Relaxed structures: I4mm Pb2ZrTiO6(110) [perovskite (100)] on Fd-3m MgAl2O4(100)

1 cell of Pb2ZrTiO6(110) on 1 of MgAl2O4(100), with [1-11] along [011]; the film is strained by +0.3% and −2.7% in the plane and +1.1% along its normal. The learned potential PET-MAD placed the film on the substrate, for up to three pairs of terminations. DFT then relaxed up to 6 Å on each side of the interface, with the rest of the substrate held and the rest of the film rigid, and the same atoms of each slab alone.

The strained slab of I4mm Pb2ZrTiO6(110) [perovskite (100)] alone (30 O, 10 Pb, 5 Ti and 5 Zr atoms), relaxed in r2SCAN+rVV10:
50
Lattice="5.7005 0 0 0 5.7005 0 0 0 32" pbc="T T F"
O 0.198 0.329 6.868
O 2.881 0.329 6.87
O 0.162 3.11 6.921
O 2.923 3.107 6.936
Zr 4.386 4.677 6.95
Ti 1.534 1.807 7.057
Pb 1.53 4.739 8.585
O 1.533 1.669 8.86
Pb 4.378 2.002 8.904
O 4.407 4.54 8.917
O 3.055 0.272 10.947
O 5.661 3.061 10.901
O 3.029 3.167 10.912
O 0.166 0.147 10.977
Zr 1.534 1.818 10.961
Ti 4.393 4.703 10.953
Pb 4.348 2.057 12.904
O 4.41 4.452 12.899
O 1.569 1.602 13.014
Pb 1.5 4.907 13.009
O 0.243 0.23 14.985
O 2.854 0.245 14.99
Ti 1.54 1.847 14.99
O 0.104 3.009 14.987
O 2.979 3.024 14.992
Zr 4.378 4.675 14.99
O 1.56 1.602 16.963
Pb 1.497 4.908 16.968
Pb 4.351 2.057 17.072
O 4.419 4.452 17.078
O 3.093 3.08 19.049
O 0.129 0.174 19.056
O 2.954 0.159 19.051
Zr 1.528 1.824 19.053
O 0.004 3.095 19.054
Ti 4.39 4.697 19.054
Pb 4.417 2.005 20.999
O 4.428 4.467 21.032
O 1.509 1.583 21.147
Pb 1.458 4.852 21.054
O 5.499 2.747 23.032
Zr 4.341 4.677 23.136
O 0.46 5.659 23.06
Ti 1.542 1.84 23.17
O 2.655 3.335 23.218
O 3.112 0.566 23.268
O 1.187 1.625 25.011
Pb 4.605 2.087 25.095
O 4.797 4.385 25.123
Pb 1.374 4.973 25.072

The interface (18 Al, 9 Mg, 66 O, 10 Pb, 5 Ti and 5 Zr atoms), relaxed in r2SCAN+rVV10:
113
Lattice="5.7005 0 0 0 5.7005 0 0 0 51.84" pbc="T T F"
O 1.285 3.203 6.549
O 4.088 4.568 7.097
Al 5.66 3.941 7.182
Mg 2.751 3.095 7.719
O 5.614 1.124 8.793
Al 4.183 5.614 8.831
O 2.785 1.272 8.899
O 0.094 4.374 8.923
Al 1.347 0.054 9.157
O 2.715 4.439 9.168
Mg 0.008 2.702 9.963
O 4.086 0.012 10.841
O 1.56 0.078 10.96
Al 2.87 1.448 10.985
Al 2.835 4.282 11.006
O 1.573 2.844 11.108
O 4.125 2.849 11.086
Mg 5.639 5.698 12.008
O 2.85 1.578 12.899
O 2.85 4.122 12.899
Al 1.425 2.85 13.008
Al 4.275 2.85 13.008
O 0 1.578 13.116
O 0 4.122 13.116
Mg 2.85 0 14.015
O 1.272 2.85 14.915
O 4.429 2.85 14.915
Al 0 1.425 15.023
Al 0 4.275 15.023
O 1.272 0 15.131
O 4.429 0 15.131
Mg 2.85 2.85 16.031
O 0 1.272 16.93
O 0 4.429 16.93
Al 1.425 0 17.038
Al 4.275 0 17.038
O 2.85 1.272 17.147
O 2.85 4.429 17.147
Mg 0 2.85 18.046
O 1.578 0 18.945
O 4.122 0 18.945
Al 2.85 1.425 19.054
Al 2.85 4.275 19.054
O 1.578 2.85 19.162
O 4.122 2.85 19.162
Mg 5.695 5.64 20.05
O 2.859 1.56 20.965
Al 1.428 2.831 21.046
O 2.853 4.137 20.995
O 5.641 1.557 21.092
Al 4.259 2.87 21.08
O 0.006 4.089 21.211
Mg 2.923 0.021 22.206
Al 5.653 1.328 22.894
O 1.281 2.71 22.862
O 4.456 2.786 23.122
Al 0.107 4.196 23.192
O 1.26 0.092 23.297
O 4.564 5.6 23.257
Mg 2.713 2.804 24.211
O 1.149 3.995 24.931
Al 1.482 5.697 25.217
O 2.653 1.247 25.271
O 0.88 0.084 26.901
Pb 3.951 0.637 27.114
O 4.244 2.919 27.151
Pb 0.886 3.173 27.202
O 2.655 1.567 28.95
Ti 3.958 3.164 29.039
O 2.56 4.37 29.027
Zr 1.111 0.256 29.065
O 5.327 1.572 29.186
O 5.434 4.335 29.183
O 3.895 2.893 31.041
O 1.196 0.091 31.146
Pb 3.982 0.512 31.063
Pb 1.143 3.351 31.168
Ti 1.135 0.316 33.115
O 2.574 1.493 33.117
O 5.399 1.478 33.112
Zr 3.974 3.144 33.115
O 2.449 4.415 33.115
O 5.538 4.399 33.11
O 1.155 0.071 35.088
Pb 1.093 3.377 35.093
Pb 3.946 0.526 35.197
O 4.014 2.921 35.203
Zr 1.123 0.293 37.178
O 2.688 1.549 37.174
O 5.3 1.565 37.179
Ti 3.985 3.166 37.179
O 2.549 4.329 37.176
O 5.424 4.344 37.181
Pb 3.943 0.526 39.156
O 4.005 2.921 39.152
O 1.164 0.071 39.267
Pb 1.095 3.376 39.261
Ti 1.132 0.327 41.21
O 2.578 1.496 41.196
O 5.459 1.546 41.202
Zr 3.976 3.131 41.21
O 5.516 4.437 41.237
O 2.435 4.406 41.27
Pb 1.118 3.342 43.232
O 1.135 0.15 43.251
O 4.01 2.997 43.304
Pb 3.973 0.371 43.602
Ti 3.988 3.141 45.108
Zr 1.129 0.301 45.216
O 5.325 1.65 45.305
O 2.645 1.662 45.277
O 2.623 4.445 45.254
O 5.379 4.429 45.259

The strained slab of I4mm Pb2ZrTiO6(110) [perovskite (100)] alone (30 O, 10 Pb, 5 Ti and 5 Zr atoms), relaxed in r2SCAN+rVV10:
50
Lattice="5.7005 0 0 0 5.7005 0 0 0 32" pbc="T T F"
O 0.77 0.003 6.877
Pb 4.191 0.583 6.931
Pb 0.965 3.408 6.905
O 4.381 2.939 6.989
O 2.456 1.902 8.738
Ti 4.024 3.161 8.827
O 2.925 4.672 8.768
Zr 1.227 0.304 8.859
O 5.116 1.294 8.933
O 0.066 4.084 8.965
O 4.079 2.914 10.845
Pb 4.107 0.465 10.936
O 1.13 0.088 10.96
Pb 1.105 3.317 10.994
Ti 1.162 0.318 12.942
O 2.602 1.496 12.944
O 5.427 1.481 12.939
Zr 4.001 3.146 12.942
O 2.477 4.417 12.942
O 5.566 4.401 12.937
O 1.182 0.073 14.915
Pb 1.12 3.379 14.919
Pb 3.973 0.528 15.024
O 4.042 2.923 15.03
Zr 1.151 0.296 17.005
O 2.715 1.551 17.001
O 5.327 1.567 17.006
Ti 4.013 3.168 17.006
O 2.577 4.331 17.003
O 5.452 4.346 17.008
Pb 3.97 0.529 18.983
O 4.033 2.923 18.979
O 1.192 0.073 19.093
Pb 1.123 3.379 19.088
Ti 1.159 0.329 21.037
O 2.605 1.498 21.023
O 5.487 1.548 21.029
Zr 4.003 3.133 21.037
O 2.463 4.409 21.097
O 5.543 4.44 21.064
O 1.162 0.153 23.078
O 4.037 3 23.131
Pb 1.145 3.344 23.059
Pb 4 0.373 23.429
Ti 4.016 3.143 24.935
Zr 1.157 0.304 25.043
O 2.672 1.664 25.104
O 5.353 1.652 25.132
O 2.65 4.447 25.08
O 5.407 4.431 25.086
